Relaxed surfaces of Sn6TiO8 (I-4)

Miller indices refer to the conventional cell with roughly a = 7.2 Å, c = 10.9 Å. A slab's termination, or an adsorbate's site, needn't be the most stable one. Unless it was free, the lattice is the bulk crystal's, which may come from another functional.

A (100) slab (24 O, 18 Sn and 3 Ti atoms), relaxed in r2SCAN+rVV10:
45
Lattice="7.1774 0 0 0 10.9236 0 0 0 25.8482" pbc="T T F"
Sn 1.482 10.63 7.321
O 6.775 9.867 7.838
O 4.147 7.415 8.013
Sn 4.981 10.829 8.051
O 1.99 9.229 8.846
O 1.398 1.021 8.963
Ti 3.502 8.184 9.319
Sn 7.087 8.42 9.347
Sn 0.032 2.52 9.454
O 5.645 1.139 9.605
O 4.835 9.497 9.777
Sn 1.902 0.085 10.797
O 3.125 7.041 10.772
Sn 5.103 5.318 10.891
O 0.156 9.877 10.868
Sn 5.543 10.839 11.346
O 0.534 1.773 11.437
O 3.309 4.344 11.419
Sn 1.641 5.587 11.366
O 5.782 3.736 12.389
O 5.116 6.481 12.643
Ti 0 2.743 12.924
Sn 3.589 2.943 12.924
Sn 3.589 7.873 12.924
O 2.061 6.481 13.205
O 1.395 3.736 13.459
O 6.643 1.773 14.411
O 3.869 4.344 14.429
Sn 5.537 5.587 14.482
Sn 1.635 10.839 14.502
Sn 2.075 5.318 14.957
O 7.021 9.877 14.98
Sn 5.275 0.085 15.051
O 4.053 7.041 15.076
O 2.342 9.497 16.071
O 1.533 1.139 16.243
Sn 7.145 2.52 16.394
Ti 3.675 8.184 16.529
Sn 0.09 8.42 16.501
O 5.779 1.021 16.885
O 5.188 9.229 17.002
O 3.03 7.415 17.835
Sn 2.197 10.829 17.797
O 0.402 9.867 18.011
Sn 5.695 10.63 18.527

A (112) slab (24 O, 18 Sn and 3 Ti atoms), relaxed in r2SCAN+rVV10 with the first 19 atoms held:
45
Lattice="7.4558 0 0 0 10.1504 0 0 0 25.8089" pbc="T T F"
Sn 6.423 9.85 11.023
O 4.645 4.217 11.141
Sn 2.738 5.075 11.104
Sn 6.381 5.376 11.068
O 0.472 1.137 11.672
Sn 4.625 2.568 12.448
O 2.515 3.117 12.45
O 7.139 3.938 12.521
Ti 0.819 2.538 12.786
O 5.9 6.347 12.871
Sn 4.215 7.582 12.888
O 2.913 5.934 13.004
O 4.731 3.803 14.129
O 0.608 1.958 14.501
Sn 6.357 5.075 14.468
Sn 2.968 4.775 14.741
Sn 6.739 0 14.822
Sn 2.927 0.301 14.786
O 1.19 9.292 14.858
Sn 2.4 0.204 7.316
O 0.617 9.311 7.399
Sn 6.125 10.01 7.473
O 3.951 6.158 8.132
Sn 0.602 7.584 8.688
O 5.977 8.298 8.703
O 3.061 8.936 8.749
Ti 4.277 7.486 9.05
O 1.949 1.197 9.141
O 6.44 0.907 9.285
Sn 0.372 2.403 9.599
O 0.716 8.839 10.4
Sn 2.475 9.919 10.648
O 4.023 7.007 10.846
O 4.498 6.128 15.395
Sn 1.225 7.652 16.167
O 3.698 9.066 16.207
O 6.578 8.269 16.466
O 2.438 1.226 16.62
Sn 0.802 2.509 16.605
Ti 4.791 7.565 16.554
O 6.933 0.842 16.725
O 1.351 8.879 17.86
Sn 3.114 9.961 18.097
O 4.425 7.362 18.166
Sn 6.862 9.551 18.249

A (123) slab (40 O, 30 Sn and 5 Ti atoms), relaxed in r2SCAN+rVV10 with the first 31 atoms held:
75
Lattice="7.4558 0 0 -3.4547 15.673 0 0 0 28.4775" pbc="T T F"
Sn 0.469 14.14 11.898
O 2.579 13.606 12.026
O 4.485 4.385 12.166
O 2.18 10.739 12.155
O -2.045 12.792 12.151
O 0.621 0.041 12.312
O -0.806 10.369 12.383
Sn 2.126 1.592 12.601
Sn 0.878 9.165 12.659
Sn 6.192 1.365 12.938
O 0.363 2.681 12.965
O 0.449 12.849 13.558
Sn 2.356 12.024 13.797
Sn -1.288 11.74 13.904
Ti 4.274 4.229 13.969
Sn 0.469 4.28 14.306
O 2.579 3.746 14.434
O 2.18 0.878 14.563
O 5.411 2.932 14.559
O 1.031 10.198 14.574
O 4.622 5.854 14.719
O 6.649 0.508 14.791
Sn -1.329 7.405 15.009
Sn -2.576 14.977 15.067
Sn 2.738 7.177 15.345
O 4.364 8.493 15.373
O 0.449 2.988 15.966
Sn 2.356 2.163 16.205
Sn 6.168 1.879 16.312
Ti 0.819 10.041 16.377
Sn 4.47 10.092 16.713
O 0.812 7.844 7.656
Sn 5.518 6.024 7.921
Sn 1.802 5.785 8.139
O 3.608 6.808 8.239
Ti 0.26 8.228 9.235
O -1.562 7.659 9.367
Sn 3.826 8.383 9.61
O 5.521 4.944 9.721
O -2.931 14.018 9.79
O 2.594 4.562 9.987
O 1.187 6.823 10.024
O 0.664 9.827 10.004
Sn 2.086 11.477 10.149
Sn 4.211 3.326 10.205
Sn -1.383 11.374 10.546
O 0.326 12.551 10.578
O 3.841 7.038 11.232
Sn 5.732 6.162 11.386
Ti 4.28 14.099 11.43
Sn 2.157 5.798 11.569
O 1.066 0.391 16.966
O -1.333 6.645 17.023
O 1.914 8.73 17.007
O -0.852 9.492 16.969
Sn 4.825 5.039 17.085
O 3.215 6.303 17.23
O 1.203 11.541 17.381
Sn 2.515 13.439 17.46
O 0.702 14.399 17.817
Sn -1.011 13.213 17.902
O 4.438 8.735 18.396
Sn -1.068 8.043 18.554
Sn 2.676 7.678 18.734
Ti 0.711 0.357 18.793
Sn 4.319 0.416 19.113
O 2.946 15.389 19.242
O 1.1 1.811 19.465
Sn 1.292 11.048 19.515
O 2.595 12.64 19.452
O -1.657 14.595 19.467
O -0.36 12.25 19.706
O 0.866 14.757 20.807
Sn 2.838 14.108 20.931
Sn -0.854 13.677 21.198

A (213) slab (40 O, 30 Sn and 5 Ti atoms), relaxed in r2SCAN+rVV10 with the first 30 atoms held:
75
Lattice="7.4558 0 0 3.4547 15.673 0 0 0 28.1755" pbc="T T F"
O 5.822 0.782 12.19
O 1.353 1.216 12.158
O 3.381 6.3 12.166
O 7.553 9.417 12.38
Sn 7.124 2.411 12.468
Sn 5.646 10.26 12.548
Sn 9.29 10.56 12.584
O 6.971 12.238 12.701
O 3.638 14.119 12.777
Sn 7.533 7.506 13.258
O 5.423 8.038 13.391
Sn 5.265 15.274 13.408
Ti 3.728 7.396 13.58
Sn 9.331 14.917 13.602
O 2.591 8.819 13.655
O 7.382 0.487 14.574
O 5.822 10.643 14.597
O 8.808 11.076 14.566
O 4.099 3.605 14.788
Sn 7.124 12.272 14.876
Sn 2.191 4.447 14.956
Sn 5.835 4.748 14.992
O 3.517 6.426 15.109
O 7.639 8.307 15.185
Sn 4.078 1.693 15.666
O 1.968 2.226 15.799
Sn 9.266 9.462 15.816
Ti 7.729 1.583 15.988
Sn 5.877 9.105 16.01
O 6.592 3.006 16.063
O 6.848 2.264 7.52
O 3.754 5.262 7.546
Sn 1.782 5.894 7.72
Sn 5.452 6.438 7.73
Sn 3.745 3.252 8.341
O 1.663 3.967 8.63
Ti 7.335 3.229 8.758
O 6.3 4.835 8.829
O 2 6.449 9.746
O 4.921 6.935 9.737
O 6.827 12.267 9.852
O 3.564 15.228 9.97
Sn 5.646 0.361 10.119
Sn 1.837 0.646 10.19
O 3.909 4.111 10.308
O 6.926 2.42 10.39
Sn 3.273 7.9 10.462
Sn 5.581 5.236 10.835
Sn 3.504 13.299 10.819
Sn 2.078 4.76 11.023
Ti 7.191 13.244 11.133
O 8.941 13.959 11.124
O 6.006 14.72 11.356
O 2.38 4.84 17.041
O 5.328 5.239 17.021
O 7.393 10.22 17.043
O 4.074 13.499 17.143
Sn 3.697 6.564 17.235
Sn 5.832 14.663 17.336
Sn 9.658 14.402 17.363
O 7.433 0.688 17.56
O 4.167 2.551 17.649
Sn 4.126 11.565 17.928
Sn 2.26 3.13 18.116
Sn 5.923 3.598 18.102
O 6.698 13.015 18.319
Ti 7.7 11.438 18.394
O 9.512 11.996 18.52
O 5.378 15.068 19.35
O 9.895 14.609 19.45
Sn 0.291 0.545 19.759
O 4.341 12.273 19.894
O 7.207 11.073 19.983
Sn 6.123 13.196 20.432
Sn 9.879 12.806 20.527
